Relaxed structures from a DFT study of Nb on Au's site at the intrinsic stacking fault on (111) in Au (Fm-3m)

They can include metastable forms and reference structures, such as a clean host or a free molecule. Learned potentials proposed many of the starting structures, and made any amorphous part.

A guest at one site (Au131Nb), relaxed in r2SCAN:
132
Lattice="8.7494 -5.0515 0 0 10.1029 0 0 0 26.2413" pbc="T T T"
Au 5.834 -3.368 2.359
Au 1.458 -0.842 2.366
Au 4.371 -0.84 2.356
Au 7.292 -0.843 2.359
Au 0 1.684 2.366
Au 2.917 1.684 2.366
Au 5.832 1.684 2.359
Au 1.458 4.205 2.356
Au 4.374 4.209 2.359
Au 7.295 4.212 2.356
Au 0 6.736 2.359
Au 2.916 6.736 2.359
Au 7.29 -4.209 4.744
Au 5.83 -1.682 4.734
Au 8.748 -1.683 4.744
Au 1.458 0.842 4.744
Au 4.376 0.843 4.744
Au 7.291 0.842 4.738
Au 2.918 3.368 4.744
Au 5.836 3.37 4.734
Au 1.458 5.89 4.734
Au 4.375 5.893 4.738
Au 0 8.418 4.744
Au 2.916 8.418 4.744
Au 7.293 -2.527 7.128
Au 0 0 7.125
Au 2.917 0 7.125
Au 5.834 0.001 7.119
Au 8.748 0 7.119
Au 1.458 2.526 7.125
Au 4.372 2.524 7.128
Au 7.292 2.525 7.119
Au 2.917 5.052 7.119
Au 5.832 5.052 7.119
Au 1.458 7.58 7.128
Au 4.374 7.576 7.119
Au 4.396 -0.854 9.492
Au 1.458 -0.819 9.533
Au 7.296 -0.844 9.507
Au 0.02 1.672 9.533
Au 2.896 1.672 9.533
Au 5.829 1.68 9.507
Au 8.748 1.689 9.507
Au 1.458 4.234 9.492
Au 4.37 4.208 9.507
Au 7.27 4.197 9.492
Au 2.917 6.741 9.507
Au 5.837 6.732 9.507
Au 7.328 -4.217 11.897
Au 5.841 -1.688 11.897
Au 2.905 -1.648 11.897
Nb 1.458 0.842 11.896
Au 4.338 0.834 11.897
Au 7.291 0.842 11.898
Au 0.025 3.34 11.897
Au 2.891 3.34 11.897
Au 5.825 3.363 11.897
Au 1.458 5.902 11.897
Au 4.375 5.893 11.898
Au 0.012 8.455 11.897
Au 5.841 -3.372 14.301
Au 4.399 -0.856 14.317
Au 1.458 -0.811 14.27
Au 7.298 -0.847 14.301
Au 0.027 1.668 14.27
Au 2.89 1.668 14.27
Au 5.825 1.68 14.301
Au 1.458 4.238 14.317
Au 4.367 4.205 14.301
Au 7.267 4.195 14.317
Au 0 6.744 14.301
Au 2.916 6.744 14.301
Au 7.292 -4.203 16.694
Au 5.829 -1.682 16.696
Au 8.744 -1.687 16.694
Au 1.458 0.842 16.699
Au 4.374 0.848 16.694
Au 7.291 0.842 16.689
Au 2.922 3.364 16.694
Au 5.836 3.37 16.696
Au 1.458 5.889 16.696
Au 4.375 5.893 16.689
Au 0.006 8.416 16.694
Au 2.911 8.416 16.694
Au 4.381 -2.528 19.077
Au 7.291 -2.526 19.077
Au 2.918 -0.001 19.073
Au 5.838 -0.004 19.077
Au 1.458 2.528 19.073
Au 4.374 2.526 19.077
Au 7.285 2.523 19.077
Au 5.828 5.047 19.077
Au 0.001 5.058 19.077
Au 2.916 5.058 19.077
Au 8.747 5.05 19.073
Au 1.458 7.577 19.077
Au 8.748 -3.367 21.454
Au 4.374 -0.841 21.452
Au 7.296 -0.842 21.46
Au 2.918 1.685 21.454
Au 5.831 1.679 21.46
Au 8.747 1.688 21.46
Au 1.458 4.208 21.452
Au 4.37 4.21 21.46
Au 7.292 4.21 21.452
Au 2.919 6.739 21.46
Au 5.835 6.731 21.46
Au 1.458 9.259 21.454
Au 2.918 -1.681 23.841
Au 5.834 -1.684 23.834
Au 1.458 0.842 23.828
Au 4.373 0.839 23.841
Au 7.291 0.842 23.84
Au 0.003 3.367 23.841
Au 2.913 3.367 23.841
Au 5.832 3.367 23.834
Au 8.748 3.371 23.841
Au 1.458 5.894 23.834
Au 4.375 5.893 23.84
Au 7.293 5.891 23.841
Au 4.377 -2.525 26.22
Au 7.293 -2.527 26.217
Au 0.004 0.003 26.221
Au 2.912 0.003 26.221
Au 5.834 -0.002 26.22
Au 1.458 2.521 26.221
Au 4.373 2.525 26.217
Au 7.289 2.526 26.22
Au 5.832 5.05 26.22
Au 0.001 5.053 26.22
Au 2.915 5.053 26.22
Au 1.458 7.579 26.217

A guest at one site (Au131Nb), relaxed in r2SCAN:
132
Lattice="8.7494 -5.0515 0 0 10.1029 0 0 0 26.2413" pbc="T T T"
Au 5.833 -3.368 2.351
Au 1.459 -0.842 2.365
Au 4.374 -0.842 2.365
Au 7.289 -0.84 2.351
Au 0 1.684 2.365
Au 2.916 1.684 2.367
Au 5.833 1.684 2.365
Au 1.458 4.209 2.365
Au 4.375 4.209 2.365
Au 7.294 4.211 2.351
Au 0 6.735 2.351
Au 2.916 6.732 2.351
Au 7.288 -4.209 4.734
Au 2.916 -1.682 4.748
Au 5.834 -1.687 4.734
Au 7.294 0.843 4.734
Au 0.002 3.367 4.748
Au 5.831 3.367 4.748
Au 1.456 5.896 4.734
Au 4.377 5.896 4.734
Au -0.001 8.416 4.734
Au 1.459 0.842 4.75
Au 4.374 0.842 4.75
Au 2.916 3.367 4.75
Au 4.377 -2.518 7.127
Au 7.297 -2.532 7.127
Au 5.86 -0.016 7.104
Au 7.285 2.519 7.127
Au 0.009 5.05 7.127
Au 5.824 5.05 7.127
Au 8.722 5.036 7.104
Au 2.916 5.083 7.104
Au 1.455 7.585 7.127
Au 2.916 0.021 7.156
Au 1.476 2.515 7.156
Au 4.357 2.515 7.156
Au 5.833 -3.368 9.505
Au 1.476 -0.811 9.506
Au 4.357 -0.811 9.506
Au 7.292 -0.842 9.505
Au 0.036 1.684 9.506
Nb 2.916 1.684 9.503
Au 5.797 1.684 9.506
Au 1.476 4.179 9.506
Au 4.357 4.179 9.506
Au 7.29 4.209 9.505
Au 0 6.735 9.505
Au 2.916 6.736 9.505
Au 7.301 -4.201 11.893
Au 5.82 -1.679 11.893
Au 8.718 -1.665 11.919
Au 1.482 0.856 11.863
Au 4.351 0.856 11.863
Au 7.281 0.85 11.893
Au 2.916 3.34 11.863
Au 5.865 3.386 11.919
Au 1.456 5.88 11.893
Au 4.377 5.88 11.893
Au 0.012 8.424 11.893
Au 2.916 8.382 11.919
Au 5.833 -3.368 14.3
Au 1.456 -0.839 14.302
Au 4.377 -0.839 14.302
Au 7.287 -0.84 14.304
Au 0.001 1.68 14.302
Au 2.916 1.684 14.3
Au 5.832 1.68 14.302
Au 1.462 4.211 14.302
Au 4.371 4.211 14.302
Au 7.295 4.212 14.304
Au 0 6.735 14.3
Au 2.916 6.731 14.304
Au 5.836 -1.687 16.699
Au 8.746 -1.682 16.689
Au 1.458 0.842 16.691
Au 4.375 0.842 16.691
Au 7.295 0.841 16.699
Au 2.916 3.368 16.691
Au 5.836 3.37 16.689
Au 8.746 3.365 16.699
Au 1.457 5.898 16.699
Au 4.376 5.898 16.699
Au 7.287 5.892 16.699
Au 2.916 8.415 16.689
Au 4.376 -2.521 19.08
Au 7.294 -2.529 19.08
Au 0 0 19.071
Au 2.916 -0.001 19.068
Au 5.833 0 19.071
Au 1.457 2.526 19.068
Au 4.376 2.526 19.068
Au 7.288 2.522 19.08
Au 0.004 5.05 19.08
Au 2.916 5.052 19.071
Au 5.828 5.05 19.08
Au 1.457 7.582 19.08
Au 2.916 1.684 21.444
Au 5.833 -3.368 21.459
Au 1.458 -0.838 21.459
Au 4.375 -0.838 21.459
Au 7.291 -0.842 21.454
Au 0.003 1.681 21.459
Au 5.83 1.681 21.459
Au 1.462 4.208 21.459
Au 4.371 4.208 21.459
Au 7.292 4.21 21.454
Au 0 6.735 21.459
Au 2.916 6.735 21.454
Au 2.916 -1.682 23.834
Au 5.834 -1.683 23.838
Au 1.464 0.845 23.84
Au 4.369 0.845 23.84
Au 7.291 0.84 23.838
Au 0.002 3.367 23.834
Au 2.916 3.361 23.84
Au 5.831 3.367 23.834
Au 8.748 3.368 23.838
Au 1.46 5.894 23.838
Au 4.373 5.894 23.838
Au 7.291 5.892 23.838
Au 4.374 -2.523 26.217
Au 7.293 -2.527 26.217
Au 0.004 0.002 26.215
Au 2.916 -0.001 26.228
Au 5.829 0.002 26.215
Au 1.458 2.526 26.228
Au 4.375 2.526 26.228
Au 7.289 2.525 26.217
Au 0.002 5.05 26.217
Au 2.916 5.047 26.215
Au 5.831 5.05 26.217
Au 1.459 7.58 26.217

A guest at one site (Au131Nb), relaxed in r2SCAN:
132
Lattice="8.7494 -5.0515 0 0 10.1029 0 0 0 26.2413" pbc="T T T"
Au 5.835 -3.369 2.366
Au 1.457 -0.841 2.369
Au 4.378 -0.841 2.353
Au 7.289 -0.839 2.353
Au 0 1.683 2.369
Au 2.915 1.683 2.366
Au 5.832 1.681 2.353
Au 1.46 4.212 2.353
Au 4.371 4.21 2.353
Au 7.292 4.21 2.369
Au 0 6.737 2.366
Au 2.918 6.732 2.353
Au 2.944 -1.699 4.722
Au 5.841 -1.685 4.745
Au 4.369 0.835 4.745
Au 7.288 0.85 4.745
Au 0 3.399 4.722
Au 2.908 3.366 4.745
Au 5.806 3.352 4.722
Au 1.461 5.901 4.745
Au 4.38 5.887 4.745
Au 7.309 -4.22 4.775
Au 1.441 0.832 4.775
Au 0 8.44 4.775
Au 7.309 -2.556 7.123
Au 4.375 -2.526 7.124
Nb 0 0 7.124
Au 2.882 0 7.123
Au 5.833 0 7.123
Au 1.441 2.496 7.123
Au 4.375 2.526 7.124
Au 7.309 2.556 7.123
Au 0 5.052 7.124
Au 2.916 5.051 7.123
Au 5.868 5.051 7.123
Au 1.441 7.607 7.123
Au 5.807 -3.353 9.525
Au 1.441 -0.832 9.471
Au 4.37 -0.836 9.501
Au 7.288 -0.849 9.501
Au 0 1.663 9.471
Au 2.943 1.699 9.525
Au 5.841 1.685 9.501
Au 1.461 4.202 9.501
Au 4.38 4.216 9.501
Au 7.309 4.22 9.471
Au 0 6.705 9.525
Au 2.908 6.736 9.501
Au 7.294 -4.211 11.89
Au 2.912 -1.681 11.888
Au 5.831 -1.682 11.904
Au 1.456 0.841 11.89
Au 4.378 0.843 11.904
Au 7.29 0.839 11.904
Au 0 3.363 11.888
Au 2.918 3.37 11.904
Au 5.837 3.37 11.888
Au 1.459 5.891 11.904
Au 4.372 5.894 11.904
Au 0 8.422 11.89
Au 5.832 -3.367 14.305
Au 1.459 -0.842 14.297
Au 4.377 -0.844 14.305
Au 7.292 -0.839 14.305
Au 0 1.684 14.297
Au 2.918 1.685 14.305
Au 5.83 1.683 14.305
Au 1.457 4.213 14.305
Au 4.372 4.207 14.305
Au 7.291 4.209 14.297
Au 0 6.734 14.305
Au 2.92 6.734 14.305
Au 7.29 -4.209 16.689
Au 2.916 -1.683 16.689
Au 5.837 -1.684 16.699
Au 1.459 0.842 16.689
Au 4.373 0.838 16.699
Au 7.289 0.845 16.699
Au 0 3.367 16.689
Au 2.912 3.368 16.699
Au 5.833 3.368 16.689
Au 1.46 5.897 16.699
Au 4.377 5.89 16.699
Au 0 8.418 16.689
Au 4.375 -2.526 19.072
Au 7.295 -2.527 19.077
Au 0 0 19.063
Au 2.914 -0.003 19.077
Au 5.833 0 19.078
Au 1.454 2.525 19.077
Au 4.375 2.526 19.072
Au 7.29 2.53 19.077
Au 5.836 5.049 19.077
Au 0 5.052 19.072
Au 2.916 5.051 19.078
Au 1.459 7.581 19.077
Au 5.835 -3.369 21.452
Au 1.453 -0.839 21.459
Au 4.375 -0.844 21.457
Au 7.293 -0.841 21.457
Au 0 1.677 21.459
Au 2.915 1.683 21.452
Au 5.831 1.685 21.457
Au 1.457 4.21 21.457
Au 4.375 4.208 21.457
Au 7.297 4.213 21.459
Au 0 6.737 21.452
Au 2.918 6.736 21.457
Au 7.291 -4.209 23.846
Au 2.913 -1.682 23.834
Au 5.835 -1.686 23.836
Au 1.458 0.842 23.846
Au 4.372 0.841 23.836
Au 7.292 0.845 23.836
Au 0 3.363 23.834
Au 2.914 3.366 23.836
Au 5.837 3.37 23.834
Au 1.458 5.896 23.836
Au 4.377 5.892 23.836
Au 0 8.419 23.846
Au 4.372 -2.524 26.21
Au 7.291 -2.526 26.225
Au 0 0 26.227
Au 2.916 0.001 26.225
Au 5.833 0 26.21
Au 1.459 2.525 26.225
Au 4.377 2.527 26.21
Au 7.292 2.525 26.225
Au 0 5.049 26.21
Au 2.916 5.051 26.21
Au 5.833 5.052 26.225
Au 1.458 7.577 26.225

A guest at one site (Au131Nb), relaxed in r2SCAN:
132
Lattice="8.7494 -5.0515 0 0 10.1029 0 0 0 26.2413" pbc="T T T"
Au 2.916 0.02 0.012
Au 1.476 2.516 0.012
Au 4.357 2.516 0.012
Au 5.833 -3.368 2.36
Au 1.476 -0.812 2.36
Au 4.357 -0.812 2.36
Au 7.291 -0.842 2.361
Au 0.035 1.684 2.36
Nb 2.916 1.684 2.361
Au 5.798 1.684 2.36
Au 1.476 4.179 2.36
Au 4.357 4.179 2.36
Au 7.291 4.21 2.361
Au 0 6.735 2.36
Au 2.916 6.735 2.361
Au 7.297 -4.203 4.739
Au 5.824 -1.682 4.739
Au 7.286 0.848 4.739
Au 1.476 0.852 4.709
Au 4.357 0.852 4.709
Au 2.916 3.347 4.709
Au 1.455 5.885 4.739
Au 4.378 5.885 4.739
Au 0.008 8.421 4.739
Au 8.723 -1.668 4.762
Au 5.86 3.383 4.762
Au 2.916 8.388 4.762
Au 7.288 -2.527 7.131
Au 0.002 0.001 7.117
Au 2.916 0.001 7.114
Au 5.831 0.001 7.117
Au 8.748 0.003 7.131
Au 1.459 2.525 7.114
Au 4.374 2.525 7.114
Au 7.294 2.525 7.131
Au 2.916 5.049 7.117
Au 5.834 5.055 7.131
Au 1.456 7.575 7.131
Au 4.377 7.575 7.131
Au 5.833 -3.368 9.513
Au 1.457 -0.841 9.5
Au 4.375 -0.841 9.5
Au 7.294 -0.843 9.513
Au 0 1.683 9.5
Au 2.916 1.684 9.498
Au 5.833 1.683 9.5
Au 1.459 4.21 9.5
Au 4.374 4.21 9.5
Au 7.288 4.208 9.513
Au 0 6.735 9.513
Au 2.916 6.738 9.513
Au 7.292 -4.21 11.899
Au 2.916 -1.679 11.899
Au 5.832 -1.683 11.899
Au 1.458 0.842 11.889
Au 4.375 0.842 11.889
Au 7.29 0.842 11.899
Au 0.004 3.365 11.899
Au 2.916 3.368 11.889
Au 5.828 3.365 11.899
Au 1.459 5.892 11.899
Au 4.374 5.892 11.899
Au 0.001 8.42 11.899
Au 5.833 -3.368 14.304
Au 1.457 -0.838 14.304
Au 4.376 -0.838 14.304
Au 7.293 -0.843 14.299
Au 0.002 1.681 14.304
Au 2.916 1.684 14.292
Au 5.831 1.681 14.304
Au 1.462 4.209 14.304
Au 4.371 4.209 14.304
Au 7.289 4.209 14.299
Au 0 6.735 14.304
Au 2.916 6.737 14.299
Au 2.916 -1.681 16.69
Au 5.835 -1.683 16.694
Au 1.463 0.845 16.696
Au 4.369 0.845 16.696
Au 7.292 0.84 16.694
Au 0.002 3.366 16.69
Au 2.916 3.362 16.696
Au 5.83 3.366 16.69
Au 8.747 3.368 16.694
Au 1.46 5.895 16.694
Au 4.373 5.895 16.694
Au 7.291 5.891 16.694
Au 4.374 -2.523 19.073
Au 7.294 -2.527 19.073
Au 0.004 0.002 19.071
Au 2.916 0 19.083
Au 5.829 0.002 19.071
Au 1.458 2.526 19.083
Au 4.375 2.526 19.083
Au 7.288 2.525 19.073
Au 0.002 5.05 19.073
Au 2.916 5.047 19.071
Au 5.83 5.05 19.073
Au 1.459 7.58 19.073
Au 5.833 -3.368 21.447
Au 7.289 -0.841 21.447
Au 7.294 4.211 21.447
Au 0 6.735 21.447
Au 2.916 6.733 21.447
Au 1.459 -0.842 21.462
Au 4.374 -0.842 21.462
Au 0 1.684 21.462
Au 2.916 1.684 21.464
Au 5.833 1.684 21.462
Au 1.458 4.209 21.462
Au 4.375 4.209 21.462
Au 2.916 -1.682 23.844
Au 5.834 -1.687 23.831
Au 1.459 0.842 23.848
Au 4.374 0.842 23.848
Au 7.295 0.843 23.831
Au 0.002 3.367 23.844
Au 2.916 3.367 23.848
Au 5.831 3.367 23.844
Au 8.748 3.364 23.831
Au 1.456 5.896 23.831
Au 4.377 5.896 23.831
Au 7.288 5.894 23.831
Au 4.378 -2.518 26.223
Au 7.297 -2.532 26.223
Au 5.86 -0.016 26.2
Au 7.286 2.519 26.223
Au 0.009 5.05 26.223
Au 5.824 5.05 26.223
Au 8.722 5.036 26.2
Au 2.916 5.083 26.2
Au 1.455 7.585 26.223

A guest at one site (Au131Nb), relaxed in r2SCAN:
132
Lattice="8.7494 -5.0515 0 0 10.1029 0 0 0 26.2413" pbc="T T T"
Au 1.441 -0.832 2.327
Au 0 1.663 2.327
Au 7.309 4.22 2.327
Au 5.806 -3.352 2.38
Au 7.288 -0.85 2.357
Au 4.369 -0.835 2.357
Au 2.944 1.699 2.38
Au 5.841 1.685 2.357
Au 1.461 4.201 2.357
Au 4.38 4.216 2.357
Au 0 6.704 2.38
Au 2.908 6.737 2.357
Au 7.292 -4.21 4.733
Au 2.914 -1.683 4.736
Au 5.832 -1.681 4.749
Au 1.457 0.841 4.733
Au 4.378 0.841 4.749
Au 7.289 0.839 4.749
Au 0 3.365 4.736
Au 2.917 3.371 4.749
Au 5.835 3.369 4.736
Au 1.461 5.891 4.749
Au 4.371 5.893 4.749
Au 0 8.42 4.733
Au 4.377 -2.527 7.132
Au 7.292 -2.526 7.118
Au 0 0 7.116
Au 2.916 -0.001 7.118
Au 5.833 0 7.132
Au 1.458 2.526 7.118
Au 4.372 2.524 7.132
Au 7.291 2.526 7.118
Au 0 5.054 7.132
Au 2.916 5.051 7.132
Au 5.833 5.051 7.118
Au 1.459 7.578 7.118
Au 5.837 -3.37 9.509
Au 1.458 -0.842 9.497
Au 4.372 -0.841 9.507
Au 7.291 -0.844 9.507
Au 0 1.684 9.497
Au 2.913 1.682 9.509
Au 5.835 1.685 9.507
Au 1.458 4.207 9.507
Au 4.377 4.211 9.507
Au 7.291 4.21 9.497
Au 0 6.74 9.509
Au 2.914 6.737 9.507
Au 7.295 -4.212 11.895
Au 2.915 -1.683 11.898
Au 5.832 -1.684 11.897
Au 1.454 0.839 11.895
Au 4.375 0.843 11.897
Au 7.292 0.841 11.897
Au 0 3.366 11.898
Au 2.917 3.367 11.897
Au 5.834 3.368 11.898
Au 1.457 5.893 11.897
Au 4.375 5.895 11.897
Au 0 8.424 11.895
Au 5.834 -3.368 14.3
Au 1.454 -0.839 14.303
Au 4.375 -0.843 14.302
Au 7.292 -0.841 14.302
Au 0 1.679 14.303
Au 2.915 1.683 14.3
Au 5.832 1.684 14.302
Au 1.457 4.21 14.302
Au 4.375 4.208 14.302
Au 7.295 4.212 14.303
Au 0 6.737 14.3
Au 2.917 6.736 14.302
Au 7.291 -4.21 16.701
Au 2.913 -1.682 16.69
Au 5.835 -1.685 16.692
Au 1.458 0.842 16.701
Au 4.372 0.841 16.692
Au 7.291 0.844 16.692
Au 0 3.363 16.69
Au 2.914 3.366 16.692
Au 5.837 3.37 16.69
Au 1.458 5.896 16.692
Au 4.377 5.892 16.692
Au 0 8.419 16.701
Au 4.372 -2.524 19.066
Au 7.291 -2.526 19.08
Au 0 0 19.082
Au 2.916 0.001 19.08
Au 5.833 0 19.066
Au 1.459 2.525 19.08
Au 4.377 2.527 19.066
Au 7.292 2.526 19.08
Au 0 5.048 19.066
Au 2.916 5.051 19.066
Au 5.833 5.052 19.08
Au 1.458 7.577 19.08
Au 4.378 -0.841 21.449
Au 7.289 -0.839 21.449
Au 5.832 1.681 21.449
Au 1.461 4.212 21.449
Au 4.371 4.21 21.449
Au 2.917 6.732 21.449
Au 5.835 -3.369 21.463
Au 1.457 -0.841 21.466
Au 0 1.683 21.466
Au 2.914 1.683 21.463
Au 7.292 4.21 21.466
Au 0 6.738 21.463
Au 2.944 -1.699 23.818
Au 5.841 -1.685 23.841
Au 4.369 0.835 23.841
Au 7.288 0.85 23.841
Au 0 3.399 23.818
Au 2.908 3.366 23.841
Au 5.806 3.352 23.818
Au 1.461 5.902 23.841
Au 4.38 5.887 23.841
Au 7.309 -4.22 23.871
Au 1.441 0.832 23.871
Au 0 8.44 23.871
Au 7.309 -2.556 26.22
Au 4.375 -2.526 26.22
Nb 0 0 26.22
Au 2.881 0 26.22
Au 5.833 0 26.22
Au 1.441 2.495 26.22
Au 4.375 2.526 26.22
Au 7.309 2.556 26.22
Au 0 5.051 26.22
Au 2.916 5.051 26.22
Au 5.868 5.051 26.22
Au 1.441 7.608 26.22
